Relaxed structures from a DFT study of the reaction BH3* + Cl* → BH2* + HCl* on Rh(111) precovered with 6.0 Cl per nm²

They can include metastable forms and reference structures, such as a clean host or a free molecule. Learned potentials proposed many of the starting structures, and made any amorphous part.

A slab (Cl6Rh64), relaxed in rev-vdW-DF2 with the first 32 atoms held:
70
Lattice="10.7803 0 0 -5.3901 9.336 0 0 0 22.5" pbc="T T F"
Rh 0 1.556 6
Rh 2.695 1.556 6
Rh 5.39 1.556 6
Rh 8.085 1.556 6
Rh -1.347 3.89 6
Rh 1.347 3.89 6
Rh 4.043 3.89 6
Rh 6.738 3.89 6
Rh -2.695 6.224 6
Rh 0 6.224 6
Rh 2.695 6.224 6
Rh 5.39 6.224 6
Rh -4.043 8.558 6
Rh -1.348 8.558 6
Rh 1.348 8.558 6
Rh 4.043 8.558 6
Rh 1.347 0.778 8.2
Rh 4.043 0.778 8.2
Rh 6.738 0.778 8.2
Rh 9.433 0.778 8.2
Rh 0 3.112 8.2
Rh 2.695 3.112 8.2
Rh 5.39 3.112 8.2
Rh 8.085 3.112 8.2
Rh -1.347 5.446 8.2
Rh 1.347 5.446 8.2
Rh 4.043 5.446 8.2
Rh 6.738 5.446 8.2
Rh -2.695 7.78 8.2
Rh 0 7.78 8.2
Rh 2.695 7.78 8.2
Rh 5.39 7.78 8.2
Rh 4.039 7.007 10.344
Rh -2.695 9.335 10.342
Rh -0.005 0.015 10.409
Rh 5.39 0.008 10.388
Rh -1.346 2.347 10.378
Rh 1.344 2.341 10.361
Rh 4.029 2.338 10.36
Rh 6.73 2.337 10.353
Rh -0.002 4.681 10.397
Rh 2.689 4.664 10.414
Rh 5.382 4.679 10.363
Rh 8.077 4.665 10.371
Rh -1.351 7.007 10.375
Rh 1.344 6.995 10.364
Rh 6.732 7.005 10.392
Rh 2.691 9.328 10.396
Rh 2.692 1.546 12.53
Rh 5.406 1.542 12.536
Rh 8.088 1.537 12.514
Rh 4.017 3.888 12.539
Rh 6.738 3.885 12.525
Rh -2.716 6.213 12.547
Rh 0.033 6.236 12.548
Rh 2.708 6.209 12.548
Rh 5.381 6.241 12.546
Rh -4.038 8.561 12.541
Rh -1.37 8.575 12.531
Rh -0.024 1.572 12.562
Rh -1.398 3.906 12.563
Rh 1.358 3.883 12.57
Rh 1.352 8.574 12.557
Rh 4.039 8.576 12.565
Cl 5.304 3.063 14.41
Cl 4.143 7.043 14.448
Cl 0.55 2.8 14.54
Cl 0.551 7.506 14.532
Cl -2.736 9.269 14.454
Cl -2.23 5.063 14.553
